Relaxed structures: Fm-3m NbN(100) on R-3m BaNiF6(11-20)

6 cells of NbN(100) on 2 of BaNiF6(11-20), with [03-1] along [0001]; the film is strained by +2.5% and −3.0% in the plane and +0.4% along its normal. The learned potential PET-MAD placed the film on the substrate, for up to three pairs of terminations. DFT then relaxed up to 6 Å on each side of the interface, with the rest of the substrate held and the rest of the film rigid, and the same atoms of each slab alone.

The interface (10 Ba, 60 F, 36 N, 36 Nb and 10 Ni atoms), relaxed in r2SCAN+rVV10:
152
Lattice="3.3347 6.0555 0 -6.2192 6.0555 0 0 0 44.8" pbc="T T F"
F 0.537 2.413 6.933
F -2.017 3.671 6.908
F -0.905 8.469 6.933
F -3.459 9.726 6.908
Ni -3.11 3.035 8.133
Ni 1.667 3.035 8.133
F -3.887 4.644 8.134
F 0.89 4.644 8.134
F -3.775 7.481 8.098
F 1.002 7.481 8.098
Ba 0 0.008 8.279
Ba -1.442 6.064 8.279
F 0.564 2.427 9.42
F -1.971 3.627 9.397
F -0.879 8.482 9.42
F -3.414 9.682 9.397
F -4.966 5.481 10.63
F -0.189 5.481 10.63
F -2.711 6.65 10.622
F 2.066 6.649 10.622
Ba -0.723 3.031 11.83
F -3.087 4.447 11.85
F 1.69 4.447 11.85
Ba -2.165 9.086 11.83
Ni -3.832 6.06 11.871
Ni 0.945 6.06 11.871
F -4.576 7.672 11.868
F 0.201 7.672 11.868
F -4.968 5.472 13.106
F -0.191 5.472 13.106
F -2.694 6.639 13.106
F 2.084 6.639 13.106
F 0.53 2.445 14.253
F -1.972 3.611 14.253
F -0.912 8.5 14.253
F -3.415 9.666 14.253
Ba 0 0 15.492
Ni -3.11 3.028 15.492
Ni 1.667 3.028 15.492
F -3.851 4.645 15.492
F 0.926 4.645 15.492
Ba -1.442 6.056 15.492
F -3.811 7.466 15.492
F 0.966 7.466 15.492
F 0.53 2.445 16.73
F -1.972 3.611 16.73
F -0.912 8.5 16.73
F -3.415 9.666 16.73
F -4.968 5.472 17.877
F -0.191 5.472 17.877
F -2.694 6.639 17.877
F 2.084 6.639 17.877
Ba -0.743 3.048 19.016
F -3.069 4.397 19.047
F 1.757 4.421 19.138
Ni -3.833 5.999 19.144
Ni 0.974 6.043 19.102
Ba -2.139 9.011 19.094
F 0.186 7.657 19.151
F -4.626 7.611 19.322
F -0.124 5.387 20.349
F 2.126 6.713 20.327
F -4.933 5.263 20.43
F -2.718 6.558 20.455
F -2.227 3.539 21.443
F -1.063 8.318 21.97
F 0.429 3.091 22.23
Ba 0.099 0.338 22.398
F -3.413 9.882 22.407
Ba -1.205 5.756 22.56
Ni 0.359 8.89 22.909
F 1.078 6.904 22.99
Ni -4.54 9.061 23.483
F -1.693 3.525 23.917
F -3.321 5.558 24.633
F -0.432 8.445 24.566
F 0.456 2.167 24.658
F 0.225 5.061 24.721
F -3.184 8.605 24.685
F -2.874 11.375 24.758
N -1.476 6.864 26.354
N 1.627 6.964 26.365
Nb -3.037 5.519 26.552
Nb 0.173 5.471 26.599
Nb -0.026 8.349 26.563
Nb -0.139 2.287 26.661
N -1.571 3.907 26.737
Nb -3.028 8.366 26.684
Nb -3.022 11.529 26.671
N 1.654 3.903 26.827
N -4.652 6.93 26.809
N -1.409 9.987 26.8
Nb -1.469 6.945 28.609
Nb 1.743 7 28.63
N 0.085 2.404 28.817
N -3.033 5.42 28.756
N 0.083 5.406 28.815
N 0.095 8.439 28.809
N -2.952 8.479 28.818
N -2.94 11.549 28.837
Nb -1.593 3.782 28.89
Nb -1.367 10.055 28.944
Nb 1.704 3.935 28.97
Nb -4.568 6.957 29.014
N 1.697 6.865 30.913
Nb -3.223 5.511 31.012
N -1.451 6.978 30.973
Nb -3.172 8.336 31.01
Nb -3.089 11.28 30.978
Nb -0.289 2.365 31.056
N 1.438 3.776 31.143
N -1.585 4.095 31.073
Nb 0.123 5.518 31.117
Nb 0.222 8.487 31.082
N -1.435 9.893 31.123
N -4.921 6.906 31.159
N -0.071 2.388 33.234
Nb -1.626 3.902 33.234
Nb 1.559 3.902 33.234
N -3.18 5.416 33.234
N 0.004 5.416 33.234
Nb -4.735 6.93 33.234
Nb -1.55 6.93 33.234
Nb 1.634 6.93 33.234
N -3.105 8.444 33.234
N 0.079 8.444 33.234
Nb -1.475 9.958 33.234
N -3.03 11.472 33.234
N -1.621 3.904 35.401
N 1.564 3.904 35.401
N -4.731 6.931 35.401
N -1.546 6.931 35.401
N 1.639 6.931 35.401
N -1.471 9.959 35.401
Nb -0.068 2.389 35.593
Nb -3.178 5.416 35.593
Nb 0.007 5.416 35.593
Nb -3.102 8.444 35.593
Nb 0.082 8.444 35.593
Nb -3.027 11.472 35.593
Nb -1.623 3.901 37.517
Nb 1.562 3.901 37.517
Nb -4.733 6.928 37.517
Nb -1.548 6.928 37.517
Nb 1.637 6.928 37.517
Nb -1.473 9.956 37.517
N -0.064 2.389 37.791
N -3.174 5.416 37.791
N 0.011 5.416 37.791
N -3.099 8.444 37.791
N 0.086 8.444 37.791
N -3.024 11.472 37.791

The strained slab of Fm-3m NbN(100) alone (36 N and 36 Nb atoms), relaxed in r2SCAN+rVV10:
72
Lattice="3.3347 6.0555 0 -6.2192 6.0555 0 0 0 25.6" pbc="T T F"
N -1.846 3.867 7.13
N 1.339 3.865 7.14
N -4.958 6.891 7.133
N -1.768 6.896 7.144
N 1.412 6.894 7.138
N -1.698 9.921 7.144
Nb -0.304 2.345 7.49
Nb -3.413 5.375 7.491
Nb -0.233 5.368 7.488
Nb 2.959 5.379 7.488
Nb -3.346 8.395 7.489
Nb -0.146 8.41 7.488
Nb -1.731 3.888 9.445
Nb 1.458 3.901 9.447
Nb -4.833 6.922 9.446
Nb -1.65 6.93 9.447
Nb 1.534 6.91 9.444
Nb -1.567 9.945 9.445
N -0.175 2.371 9.586
N -3.279 5.404 9.589
N -0.109 5.399 9.582
N -3.209 8.435 9.583
N -0.017 8.422 9.587
N -3.123 11.452 9.584
N -1.885 3.812 11.663
N 1.295 3.814 11.663
N -4.992 6.841 11.664
N -1.815 6.841 11.665
N 1.371 6.84 11.661
N -1.737 9.869 11.661
Nb -0.351 2.291 11.818
Nb -3.46 5.319 11.819
Nb -0.273 5.325 11.819
Nb 2.909 5.321 11.817
Nb -0.201 8.348 11.819
Nb -3.38 8.355 11.818
N 0.008 2.494 13.901
Nb -1.547 4.008 13.901
Nb 1.638 4.008 13.901
N -3.101 5.522 13.901
N 0.083 5.522 13.901
Nb -4.656 7.036 13.901
Nb -1.471 7.036 13.901
Nb 1.713 7.036 13.901
N -3.026 8.55 13.901
N 0.158 8.55 13.901
Nb -1.396 10.064 13.901
N -2.951 11.578 13.901
N -1.542 4.01 16.067
N 1.643 4.01 16.067
N -4.652 7.037 16.067
N -1.467 7.037 16.067
N 1.718 7.037 16.067
N -1.392 10.065 16.067
Nb 0.011 2.495 16.26
Nb -3.099 5.522 16.26
Nb 0.086 5.522 16.26
Nb -3.023 8.55 16.26
Nb 0.161 8.55 16.26
Nb -2.948 11.578 16.26
Nb -1.544 4.007 18.184
Nb 1.641 4.007 18.184
Nb -4.654 7.035 18.184
Nb -1.469 7.035 18.184
Nb 1.716 7.035 18.184
Nb -1.394 10.062 18.184
N 0.015 2.495 18.457
N -3.095 5.522 18.457
N 0.09 5.522 18.457
N -3.02 8.55 18.457
N 0.164 8.55 18.457
N -2.945 11.578 18.457
